Relaxed structures: P4/mbm Nb3Si2(110) on Fm-3m Al(110)

2 cells of Nb3Si2(110) on 6 of Al(110), with [001] along [1-1-1]; the film is strained by +2.5% and −1.5% in the plane and −0.2% along its normal. The learned potential PET-MAD placed the film on the substrate, for up to three pairs of terminations. DFT then relaxed up to 6 Å on each side of the interface, with the rest of the substrate held and the rest of the film rigid, and the same atoms of each slab alone.

The interface (54 Al, 36 Nb and 24 Si atoms), relaxed in r2SCAN+rVV10:
114
Lattice="5.6254 3.9777 0 -5.6254 7.9555 0 0 0 40.32" pbc="T T F"
Al 0 0.001 7.437
Al -2.813 3.978 7.437
Al 0 3.978 7.437
Al 2.812 3.978 7.437
Al -2.813 7.956 7.437
Al 0 7.956 7.437
Al 1.405 1.988 8.756
Al -1.407 5.965 8.756
Al 1.406 5.965 8.756
Al 4.218 5.965 8.756
Al -1.407 9.943 8.756
Al 1.406 9.943 8.756
Al -2.812 3.976 10.229
Al 0.001 3.976 10.229
Al 2.814 3.976 10.229
Al -5.624 7.954 10.229
Al -2.812 7.954 10.229
Al 0.001 7.954 10.229
Al -1.405 1.987 11.598
Al 1.407 1.987 11.598
Al -4.218 5.965 11.598
Al -1.405 5.965 11.598
Al 1.407 5.965 11.598
Al -1.405 9.943 11.598
Al 0 0 13.039
Al -2.813 3.978 13.039
Al 0 3.978 13.039
Al 2.813 3.978 13.039
Al -2.813 7.955 13.039
Al 0 7.956 13.039
Al 1.403 5.943 14.321
Al -4.186 5.991 14.429
Al -1.387 6.027 14.432
Al -1.438 9.908 14.426
Al 1.355 1.975 14.473
Al 4.212 5.934 14.554
Al -2.68 4.027 15.764
Al -0.028 8.059 15.848
Al -0.05 11.774 15.805
Al 2.823 3.835 15.923
Al 0.015 4.017 15.906
Al -2.783 8.088 16.015
Al 1.549 6.082 16.838
Al 0.967 1.86 17.216
Al -4.035 5.804 17.174
Al -1.306 6.078 17.267
Al 4.012 5.622 18.192
Al -2.214 9.978 18.245
Al 1.809 4.059 18.496
Al 0.013 11.543 18.465
Al -0.777 4.053 18.891
Al -3.001 7.556 18.918
Al 0.054 8.884 19.095
Al 1.756 6.634 19.275
Si -3.143 4.974 19.764
Si -0.695 6.602 19.782
Nb 0.946 1.816 20.07
Nb 3.74 3.841 20.421
Nb -1.885 2.812 21.026
Nb 0.88 4.784 21.033
Nb -4.711 6.83 21.023
Nb -1.894 8.832 21.005
Nb 0.885 7.836 21.738
Nb -1.935 5.833 21.901
Si -0.42 0.903 22.167
Si 2.248 2.788 22.161
Nb -0.088 3.24 23.429
Si -2.629 3.799 23.384
Nb 2.752 5.197 23.4
Si -4.061 5.824 23.403
Si 0.233 5.826 23.384
Si -1.198 7.85 23.394
Nb -3.73 8.405 23.436
Nb -0.946 10.436 23.398
Si -0.501 0.854 24.585
Si 2.305 2.839 24.583
Nb -1.908 5.819 25.003
Nb 0.901 7.811 25.019
Nb -1.912 2.841 25.76
Nb 0.901 4.829 25.76
Nb -4.724 6.818 25.763
Nb -1.912 8.807 25.763
Nb 0.9 1.847 26.504
Nb 3.713 3.836 26.504
Si -3.318 4.828 26.931
Si -0.505 6.817 26.931
Si -1.219 1.842 28.132
Si 1.594 3.831 28.132
Nb -0.943 4.451 28.131
Nb 1.87 6.44 28.131
Nb -2.882 7.197 28.133
Si -5.419 7.818 28.132
Nb -0.069 9.185 28.133
Si -2.607 9.807 28.132
Si -3.318 4.83 29.332
Si -0.505 6.818 29.332
Nb 0.899 1.847 29.72
Nb 3.712 3.836 29.72
Nb -1.911 2.838 30.498
Nb 0.902 4.827 30.498
Nb -4.727 6.82 30.497
Nb -1.914 8.809 30.497
Nb -1.912 5.826 31.259
Nb 0.901 7.815 31.259
Si -0.507 0.85 31.766
Si 2.306 2.839 31.766
Nb -0.123 3.291 32.567
Nb 2.69 5.28 32.567
Nb -3.703 8.357 32.565
Nb -0.89 10.346 32.565
Si -2.623 3.843 32.951
Si -4.015 5.815 32.956
Si 0.19 5.832 32.951
Si -1.203 7.804 32.956

The strained slab of P4/mbm Nb3Si2(110) alone (36 Nb and 24 Si atoms), relaxed in r2SCAN+rVV10:
60
Lattice="5.6254 3.9777 0 -5.6254 7.9555 0 0 0 26.88" pbc="T T F"
Si -3.296 4.814 6.904
Si -0.485 6.801 6.904
Nb 0.921 1.831 7.457
Nb 3.734 3.82 7.457
Nb -1.879 2.809 7.969
Nb 0.934 4.797 7.969
Nb -4.715 6.818 7.97
Nb -1.902 8.807 7.97
Nb 0.92 7.799 8.85
Nb -1.893 5.811 8.852
Si -0.484 0.836 9.206
Si 2.328 2.825 9.207
Nb -0.048 3.202 10.444
Si -2.575 3.792 10.374
Nb 2.765 5.191 10.444
Si -4.021 5.837 10.376
Si 0.238 5.782 10.374
Si -1.208 7.827 10.376
Nb -3.735 8.417 10.446
Nb -0.923 10.406 10.446
Si -0.485 0.838 11.592
Si 2.327 2.826 11.592
Nb -1.891 5.809 12.035
Nb 0.921 7.798 12.034
Nb -1.892 2.826 12.764
Nb 0.921 4.815 12.764
Nb -4.704 6.804 12.766
Nb -1.892 8.793 12.766
Nb 0.92 1.833 13.508
Nb 3.733 3.821 13.508
Si -3.297 4.814 13.935
Si -0.485 6.803 13.935
Si -1.199 1.828 15.136
Si 1.614 3.817 15.136
Nb -0.923 4.437 15.135
Nb 1.89 6.426 15.135
Nb -2.862 7.182 15.137
Si -5.399 7.804 15.136
Nb -0.049 9.171 15.137
Si -2.587 9.793 15.136
Si -3.298 4.815 16.336
Si -0.485 6.804 16.336
Nb 0.919 1.833 16.724
Nb 3.732 3.822 16.724
Nb -1.891 2.824 17.502
Nb 0.922 4.813 17.502
Nb -4.707 6.806 17.5
Nb -1.894 8.795 17.5
Nb -1.892 5.812 18.263
Nb 0.921 7.801 18.263
Si -0.486 0.836 18.77
Si 2.326 2.825 18.77
Nb -0.102 3.277 19.571
Nb 2.71 5.266 19.571
Nb -3.683 8.343 19.569
Nb -0.87 10.332 19.569
Si -2.602 3.829 19.955
Si -3.995 5.801 19.96
Si 0.21 5.818 19.955
Si -1.183 7.79 19.96

The interface (54 Al, 36 Nb and 24 Si atoms), relaxed in r2SCAN+rVV10:
114
Lattice="5.6254 3.9777 0 -5.6254 7.9555 0 0 0 40.32" pbc="T T F"
Al 0 0.001 6.943
Al -2.813 3.978 6.943
Al 0 3.978 6.943
Al 2.812 3.978 6.943
Al -2.813 7.956 6.943
Al 0 7.956 6.943
Al 1.405 1.988 8.262
Al -1.407 5.965 8.262
Al 1.406 5.965 8.262
Al 4.218 5.965 8.262
Al -1.407 9.943 8.262
Al 1.406 9.943 8.262
Al -2.812 3.976 9.735
Al 0.001 3.976 9.735
Al 2.814 3.976 9.735
Al -5.624 7.954 9.735
Al -2.812 7.954 9.735
Al 0.001 7.954 9.735
Al -1.405 1.987 11.105
Al 1.407 1.987 11.105
Al -4.218 5.965 11.105
Al -1.405 5.965 11.105
Al 1.407 5.965 11.105
Al -1.405 9.943 11.105
Al 0 0 12.545
Al -2.813 3.978 12.545
Al 0 3.978 12.545
Al 2.813 3.978 12.545
Al -2.813 7.955 12.545
Al 0 7.956 12.545
Al 1.442 5.934 13.889
Al -4.209 5.989 13.947
Al -1.41 1.994 13.98
Al 1.441 1.996 13.994
Al -1.422 5.968 13.959
Al -1.403 9.941 14.009
Al 0.088 7.896 15.232
Al -0.033 0.065 15.347
Al 0.002 3.983 15.315
Al 2.854 3.934 15.396
Al -2.774 3.997 15.385
Al -2.81 8.009 15.445
Al 1.39 5.892 16.588
Al -4.194 6.055 16.744
Al -1.227 2.169 16.945
Al -1.371 6.038 16.881
Al -0.93 8.926 17.312
Al 1.352 3.253 17.6
Al 4.057 3.517 17.838
Al -4.557 8.585 17.759
Al 2.358 7.859 18.047
Al -0.821 4.053 19.13
Al 1.399 5.537 19.209
Si -2.529 6.015 19.276
Si 0.112 7.814 19.362
Nb 0.476 10.478 19.485
Nb -2.366 8.565 19.555
Al 4.08 5.488 19.724
Si 3.623 3.022 20.445
Si 0.886 1.057 20.45
Nb 2.34 7.929 20.88
Nb -0.539 5.995 21.099
Nb -0.481 2.996 21.711
Nb 2.3 4.967 21.735
Nb -3.346 6.954 21.705
Nb -0.52 8.965 21.71
Nb 2.267 2.026 22.443
Nb 5.105 3.979 22.431
Si -1.963 4.94 22.878
Si 0.938 6.995 22.876
Si 0.174 2.012 24.074
Si 2.986 3.997 24.079
Nb 0.444 4.615 24.113
Nb 3.272 6.582 24.122
Nb -1.487 7.343 24.093
Si -4.031 7.967 24.073
Nb 1.318 9.344 24.116
Si -1.226 9.948 24.07
Si -1.93 4.987 25.28
Si 0.883 6.976 25.28
Nb 2.289 2.003 25.707
Nb 5.102 3.992 25.707
Nb -0.523 2.998 26.447
Nb 2.29 4.987 26.447
Nb -3.336 6.976 26.45
Nb -0.523 8.965 26.45
Nb -0.522 5.98 27.191
Nb 2.291 7.969 27.191
Si 0.883 1.01 27.619
Si 3.696 2.999 27.619
Nb 1.311 3.392 28.771
Si -1.217 3.979 28.829
Nb 4.123 5.381 28.771
Si -2.627 5.975 28.805
Si 1.596 5.968 28.829
Si 0.185 7.964 28.805
Nb -2.368 8.592 28.764
Nb 0.445 10.581 28.764
Si 0.859 1.048 29.982
Si 3.671 3.037 29.982
Nb -0.505 5.954 30.427
Nb 2.308 7.943 30.427
Nb -3.351 6.998 31.11
Nb -0.538 8.987 31.11
Nb -0.539 3.022 31.208
Nb 2.273 5.011 31.208
Nb 2.273 2.033 31.814
Nb 5.086 4.022 31.814
Si -1.936 4.996 32.454
Si 0.877 6.985 32.454
Nb -1.616 7.53 33.201
Nb 1.197 9.519 33.201
Si -4.136 8.11 33.444
Si -1.323 10.099 33.444

The strained slab of P4/mbm Nb3Si2(110) alone (36 Nb and 24 Si atoms), relaxed in r2SCAN+rVV10:
60
Lattice="5.6254 3.9777 0 -5.6254 7.9555 0 0 0 28" pbc="T T F"
Si -2.536 5.892 6.973
Si 0.277 7.881 6.973
Nb -2.249 8.469 7.228
Nb 0.564 10.458 7.228
Si 0.9 1.033 7.977
Si 3.712 3.022 7.977
Nb -0.471 5.955 8.599
Nb 2.342 7.943 8.599
Nb -0.474 2.975 9.193
Nb 2.339 4.964 9.193
Nb -3.294 6.963 9.323
Nb -0.481 8.952 9.323
Nb 2.287 2.053 10.004
Nb 5.1 4.042 10.004
Si -1.875 4.957 10.439
Si 0.938 6.946 10.439
Si 0.184 2.045 11.608
Si 2.997 4.033 11.608
Si -4.019 7.989 11.633
Si -1.207 9.978 11.633
Nb 0.469 4.626 11.661
Nb 3.282 6.614 11.661
Nb -1.467 7.364 11.664
Nb 1.346 9.352 11.664
Si -1.911 5.009 12.831
Si 0.901 6.998 12.831
Nb 2.308 2.024 13.259
Nb 5.12 4.013 13.259
Nb -0.504 3.019 13.998
Nb 2.309 5.008 13.998
Nb -3.317 6.997 14.001
Nb -0.504 8.986 14.001
Nb -0.504 6.002 14.742
Nb 2.309 7.991 14.742
Si 0.901 1.031 15.17
Si 3.714 3.02 15.17
Nb 1.329 3.413 16.322
Nb 4.142 5.402 16.322
Nb -2.35 8.614 16.315
Nb 0.463 10.603 16.315
Si -1.198 4.001 16.381
Si -2.609 5.996 16.356
Si 1.615 5.989 16.381
Si 0.204 7.985 16.356
Si 0.877 1.069 17.533
Si 3.69 3.058 17.533
Nb -0.487 5.976 17.979
Nb 2.326 7.965 17.979
Nb -3.333 7.019 18.662
Nb -0.52 9.008 18.662
Nb -0.521 3.043 18.759
Nb 2.292 5.032 18.759
Nb 2.292 2.054 19.365
Nb 5.104 4.043 19.365
Si -1.917 5.018 20.005
Si 0.895 7.006 20.005
Nb -1.597 7.552 20.753
Nb 1.216 9.541 20.753
Si -4.117 8.131 20.995
Si -1.304 10.12 20.995

The interface (54 Al, 36 Nb and 24 Si atoms), relaxed in r2SCAN+rVV10:
114
Lattice="5.6254 3.9777 0 -5.6254 7.9555 0 0 0 40.32" pbc="T T F"
Al 0 0.001 7.163
Al -2.813 3.978 7.163
Al 0 3.978 7.163
Al 2.812 3.978 7.163
Al -2.813 7.956 7.163
Al 0 7.956 7.163
Al 1.405 1.988 8.482
Al -1.407 5.965 8.482
Al 1.406 5.965 8.482
Al 4.218 5.965 8.482
Al -1.407 9.943 8.482
Al 1.406 9.943 8.482
Al -2.812 3.976 9.955
Al 0.001 3.976 9.955
Al 2.814 3.976 9.955
Al -5.624 7.954 9.955
Al -2.812 7.954 9.955
Al 0.001 7.954 9.955
Al -1.405 1.987 11.324
Al 1.407 1.987 11.324
Al -4.218 5.965 11.324
Al -1.405 5.965 11.324
Al 1.407 5.965 11.324
Al -1.405 9.943 11.324
Al 0 0 12.765
Al -2.813 3.978 12.765
Al 0 3.978 12.765
Al 2.813 3.978 12.765
Al -2.813 7.955 12.765
Al 0 7.956 12.765
Al 1.402 2.004 14.116
Al -1.401 2.002 14.199
Al -4.208 5.977 14.199
Al -1.41 5.988 14.185
Al 1.398 5.986 14.204
Al -1.41 9.956 14.199
Al -2.816 3.999 15.559
Al -0.015 4.023 15.553
Al 2.815 4.027 15.569
Al 5.609 3.97 15.594
Al -2.815 7.977 15.554
Al 0.012 7.978 15.575
Al 1.377 2.037 16.772
Al -1.4 6.032 16.994
Al -1.395 9.952 17.033
Al 1.391 9.952 17.029
Al -1.42 2.032 17.059
Al 1.438 6.03 17.064
Al 2.86 3.874 18.294
Al 0.166 3.954 18.255
Al -2.659 4.088 18.286
Al -3.03 8.145 18.251
Al 5.473 4.091 18.372
Al -0.13 7.965 18.371
Nb -1.692 9.744 20.234
Nb -1.063 2.568 20.322
Si -0.757 5.176 20.279
Si -2.023 7.127 20.298
Si 2.023 7.112 20.318
Si 0.851 9.208 20.269
Nb 1.722 4.576 20.542
Nb -4.493 7.746 20.594
Si 1.443 2.189 21.347
Si 4.235 4.16 21.335
Nb -2.788 5.156 21.985
Nb 0.017 7.172 21.977
Nb 2.854 6.148 22.647
Nb 0.006 10.14 22.645
Nb -0.004 4.148 22.65
Nb -2.748 8.178 22.662
Nb 0.022 1.192 23.372
Nb 2.844 3.166 23.373
Si -1.378 6.16 23.84
Si 1.428 8.147 23.838
Si 0.719 3.171 25.021
Nb -1.817 3.792 25.02
Si 3.532 5.16 25.021
Nb 0.996 5.781 25.02
Nb -3.756 6.537 25.021
Nb -0.943 8.526 25.021
Si -3.481 9.148 25.02
Si -0.669 11.137 25.02
Si -1.38 6.158 26.222
Si 1.433 8.146 26.222
Nb 0.025 1.186 26.65
Nb 2.838 3.175 26.65
Nb 0.026 4.17 27.392
Nb 2.839 6.159 27.392
Nb -2.786 8.148 27.389
Nb 0.026 10.137 27.389
Nb -2.787 5.164 28.114
Nb 0.026 7.153 28.114
Si 1.432 2.18 28.545
Si 4.245 4.169 28.545
Nb -0.938 2.551 29.712
Nb 1.874 4.54 29.712
Nb -4.635 7.779 29.709
Nb -1.822 9.768 29.709
Si -0.659 5.139 29.761
Si 2.154 7.128 29.761
Si -2.102 7.181 29.756
Si 0.71 9.169 29.756
Si 1.434 2.178 30.906
Si 4.247 4.167 30.906
Nb -2.791 5.171 31.28
Nb 0.022 7.16 31.28
Nb 0.051 4.128 32.136
Nb 2.864 6.117 32.136
Nb -2.81 8.177 32.136
Nb 0.003 10.166 32.136
Nb 0.025 1.184 32.662
Nb 2.838 3.173 32.662
Si -1.378 6.153 33.236
Si 1.435 8.142 33.236

The strained slab of P4/mbm Nb3Si2(110) alone (36 Nb and 24 Si atoms), relaxed in r2SCAN+rVV10:
60
Lattice="5.6254 3.9777 0 -5.6254 7.9555 0 0 0 26.88" pbc="T T F"
Si -0.717 5.286 6.896
Si -2.075 7.206 6.896
Si 2.096 7.275 6.896
Si 0.738 9.195 6.896
Nb -1.038 2.756 7.313
Nb 1.775 4.745 7.313
Nb -4.566 7.747 7.313
Nb -1.754 9.736 7.313
Si 1.417 2.268 8.048
Si 4.23 4.257 8.048
Nb -2.802 5.252 8.671
Nb 0.011 7.241 8.671
Nb 0.008 4.261 9.364
Nb 2.821 6.249 9.364
Nb -2.8 8.232 9.365
Nb 0.013 10.221 9.365
Nb 0.01 1.274 10.13
Nb 2.823 3.263 10.13
Si -1.396 6.246 10.544
Si 1.417 8.235 10.544
Si 0.704 3.259 11.745
Nb -1.833 3.879 11.743
Si 3.517 5.247 11.745
Nb 0.98 5.868 11.743
Nb -3.772 6.624 11.745
Nb -0.959 8.613 11.745
Si -3.497 9.235 11.744
Si -0.684 11.224 11.744
Si -1.395 6.245 12.946
Si 1.418 8.234 12.946
Nb 0.01 1.273 13.374
Nb 2.823 3.262 13.374
Nb 0.011 4.257 14.116
Nb 2.824 6.246 14.116
Nb -2.802 8.235 14.113
Nb 0.011 10.224 14.113
Nb -2.802 5.251 14.838
Nb 0.01 7.24 14.838
Si 1.416 2.267 15.269
Si 4.229 4.256 15.269
Nb -0.954 2.639 16.436
Nb 1.859 4.627 16.436
Nb -4.65 7.866 16.433
Nb -1.837 9.855 16.433
Si -0.674 5.226 16.485
Si 2.139 7.215 16.485
Si -2.118 7.268 16.48
Si 0.695 9.257 16.48
Si 1.419 2.265 17.63
Si 4.231 4.254 17.63
Nb -2.806 5.258 18.004
Nb 0.006 7.247 18.004
Nb 0.036 4.215 18.86
Nb 2.848 6.204 18.86
Nb -2.825 8.264 18.859
Nb -0.013 10.253 18.859
Nb 0.01 1.271 19.386
Nb 2.823 3.26 19.386
Si -1.393 6.24 19.959
Si 1.42 8.229 19.959
